Relaxed surfaces of BeB2O4 (Pna21)

Miller indices refer to the conventional cell with roughly a = 8.8 Å, b = 5.3 Å, c = 4.2 Å. A slab's termination, or an adsorbate's site, needn't be the most stable one. Unless it was free, the lattice is the bulk crystal's, which may come from another functional.

A (110) slab (24 B, 12 Be and 48 O atoms), relaxed in r2SCAN with the first 34 atoms held:
84
Lattice="4.2175 0 0 0 10.2616 0 0 0 26.9622" pbc="T T F"
O 0.897 10.202 11.026
Be 3.493 0.135 11.129
B 3.493 2.831 11.298
O 0.745 3.012 11.271
Be 3.493 5.356 11.277
O 1.07 7.772 11.303
O 0.897 5.359 11.497
O 2.856 3.997 11.903
B 1.393 9.113 11.914
O 3.178 1.564 11.96
B 1.393 4.07 12.059
B 1.385 6.604 12.126
O 2.856 9.218 12.05
O 2.853 6.497 12.275
O 0.745 9.328 13.216
B 3.502 1.493 13.432
O 0.747 6.607 13.44
B 3.493 9.221 13.364
O 1.07 3.999 13.53
O 0.747 1.566 13.588
B 3.502 6.712 13.576
O 3.006 0.205 13.994
Be 1.384 0.208 14.214
O 2.853 2.552 14.219
B 1.385 2.733 14.192
O 3.178 8.053 14.187
Be 1.384 5.428 14.361
O 3.006 5.622 14.465
O 0.897 2.722 15.587
Be 3.493 2.916 15.691
O 0.745 5.793 15.833
Be 3.493 8.137 15.838
O 1.07 0.292 15.865
B 3.493 5.612 15.86
O 0.645 0.2 6.686
O 0.98 4.961 6.831
O 2.761 1.181 6.935
O 0.827 2.555 6.851
B 3.567 0.002 6.998
Be 3.509 2.538 6.954
B 1.326 1.223 7.352
B 1.317 3.793 7.53
O 2.804 6.291 7.479
O 3.081 9.137 7.51
B 1.494 6.003 7.551
O 2.797 3.638 7.738
O 0.723 6.604 8.566
B 3.471 6.448 8.714
O 1.129 1.197 8.883
O 0.711 3.745 8.87
B 3.485 8.954 8.878
B 3.481 3.926 9.045
O 0.741 9.039 9.034
O 2.996 7.659 9.406
O 3.204 5.257 9.618
Be 1.383 7.695 9.628
B 1.394 10.196 9.62
O 2.855 10.03 9.697
Be 1.381 2.61 9.791
O 2.995 2.824 9.914
O 0.9 8.179 15.983
O 2.865 6.79 16.423
B 1.376 1.621 16.468
B 1.399 6.885 16.501
O 2.82 1.795 16.643
O 3.219 4.393 16.635
B 1.388 9.367 16.721
O 2.838 9.238 16.86
O 0.697 1.922 17.771
O 1.03 6.821 17.864
B 3.444 1.683 17.975
O 0.736 9.321 18.071
B 3.436 4.39 18.184
B 3.473 9.481 18.229
Be 1.389 3.112 18.495
O 0.648 4.484 18.575
O 3.143 0.537 18.695
O 2.922 3.068 18.651
O 2.777 5.524 18.912
B 1.324 5.807 18.877
Be 1.42 8.065 18.881
O 2.97 8.324 19.109
Be 3.596 6.898 19.404
O 0.819 6.638 19.967

A (210) slab (32 B, 16 Be and 64 O atoms), relaxed in r2SCAN:
112
Lattice="4.2175 0 0 0 13.8178 0 0 0 26.2919" pbc="T T F"
O 0.979 11.129 6.816
O 0.991 4.267 6.85
O 2.81 5.767 6.986
Be 1.523 12.495 7.108
O 2.987 12.782 7.062
B 1.504 5.477 7.167
O 0.678 8.821 7.563
O 0.864 2.013 7.689
B 1.318 10.226 7.719
B 3.551 8.826 7.842
Be 3.544 2.026 7.87
B 1.339 3.39 7.902
O 0.728 6.387 7.931
O 2.836 9.976 7.866
O 2.82 3.361 8.133
B 3.489 6.258 8.115
B 3.486 13.303 8.205
O 0.745 13.539 8.16
O 2.966 7.67 8.327
O 2.832 0.842 8.463
B 1.387 0.921 8.61
Be 1.365 7.755 8.587
O 0.874 10.537 9.128
Be 3.499 10.884 9.132
O 0.721 3.803 9.186
B 3.488 4.014 9.281
O 3.208 5.484 9.363
O 3.206 12.431 9.439
O 1.079 1.373 10.054
O 1.08 8.34 10.124
B 1.397 9.84 10.287
Be 1.376 2.994 10.42
O 2.862 9.978 10.37
O 2.992 3.261 10.461
B 3.525 12.836 10.812
Be 3.506 6.086 10.918
O 0.775 12.941 10.952
B 1.405 0.418 11.119
O 0.908 6.139 11.11
O 2.875 0.282 11.221
B 1.394 7.523 11.3
O 2.862 7.481 11.478
O 0.758 10.45 11.458
B 3.503 10.417 11.614
O 0.748 3.852 11.688
B 3.496 3.702 11.779
O 3.025 11.801 11.793
O 2.864 5.006 11.951
Be 1.404 11.87 11.994
B 1.398 5.114 12.072
O 0.911 0.886 12.448
Be 3.507 1.093 12.489
O 0.756 7.962 12.535
B 3.511 8.117 12.644
O 3.18 2.725 12.815
O 3.186 9.576 12.773
O 1.072 5.538 13.477
O 1.077 12.505 13.519
B 1.402 0.146 13.648
O 2.865 0.301 13.757
Be 1.398 7.17 13.803
O 3.02 7.376 13.844
B 3.507 3.148 14.22
O 0.755 3.257 14.341
Be 3.512 10.211 14.297
B 1.387 4.561 14.513
O 0.916 10.28 14.499
O 2.856 4.411 14.604
B 1.395 11.664 14.678
O 0.753 0.782 14.814
O 2.867 11.63 14.834
B 3.502 0.74 14.992
O 0.766 7.981 15.071
O 3.017 2.123 15.182
B 3.514 7.845 15.173
O 2.884 9.14 15.34
Be 1.397 2.177 15.374
B 1.416 9.245 15.48
O 0.884 5.002 15.831
Be 3.484 5.269 15.872
O 0.753 12.102 15.922
B 3.506 12.241 16.005
O 3.188 6.889 16.238
O 3.189 13.741 16.168
O 1.099 2.779 16.929
O 1.097 9.649 16.852
B 1.379 4.249 17.011
O 2.83 4.46 17.106
Be 1.391 11.197 17.16
O 2.983 11.544 17.164
Be 3.474 0.507 17.705
B 3.495 7.342 17.682
O 0.723 7.421 17.829
O 0.857 0.593 17.965
O 2.854 8.542 18.131
B 1.378 8.778 18.087
B 1.38 2.005 18.177
O 0.711 4.902 18.159
O 2.837 1.876 18.361
B 3.447 4.873 18.39
Be 1.435 6.237 18.422
O 0.727 12.105 18.426
B 1.442 13.255 18.45
O 2.973 6.25 18.603
B 3.427 11.855 18.573
O 2.786 13.26 18.729
B 3.612 2.786 19.125
O 0.878 9.299 19.23
Be 3.632 9.586 19.183
O 0.701 2.495 19.305
O 3.1 3.996 19.442
O 3.088 10.952 19.476

A (010) slab (16 B, 8 Be and 32 O atoms), relaxed in r2SCAN:
56
Lattice="4.2175 0 0 0 8.7611 0 0 0 24.0424" pbc="T T F"
O 0.668 0.999 6.843
O 3.112 8.173 6.814
B 3.595 0.629 7.008
O 2.791 1.682 7.588
O 2.978 5.878 7.596
B 3.478 7.173 7.797
B 1.355 1.505 7.94
Be 1.561 5.863 8.079
O 0.751 7.22 8.052
O 0.866 2.936 8.232
Be 3.534 2.876 8.263
O 1.128 0.67 9.215
O 2.844 7.764 9.158
B 1.403 7.956 9.154
O 1.082 5.024 9.417
B 1.366 3.612 9.476
O 2.832 3.387 9.55
O 0.886 7.25 10.393
O 0.734 2.894 10.569
B 1.391 5.87 10.634
Be 3.487 7.335 10.551
Be 1.388 1.4 10.714
B 3.495 2.918 10.801
O 2.853 5.858 10.794
O 3.008 1.521 10.945
B 3.494 5.174 11.905
O 0.743 5.358 11.851
O 3.181 3.744 11.988
B 3.494 0.793 12.138
O 3.181 8.124 12.054
O 0.743 0.978 12.191
O 3.008 5.902 13.097
O 2.853 1.477 13.248
B 3.495 7.299 13.242
Be 1.388 5.781 13.328
B 1.391 1.489 13.408
Be 3.487 2.954 13.492
O 0.734 7.275 13.474
O 0.886 2.87 13.65
O 2.832 7.767 14.492
O 1.082 0.643 14.626
B 1.366 7.992 14.566
O 1.128 5.051 14.828
O 2.844 3.383 14.884
B 1.403 3.576 14.888
O 0.866 7.316 15.81
Be 3.534 7.256 15.779
Be 1.561 1.483 15.964
O 0.751 2.839 15.99
B 1.355 5.885 16.103
B 3.478 2.792 16.245
O 2.978 1.498 16.447
O 2.791 6.063 16.454
B 3.595 5.009 17.035
O 3.112 3.793 17.228
O 0.668 5.38 17.199
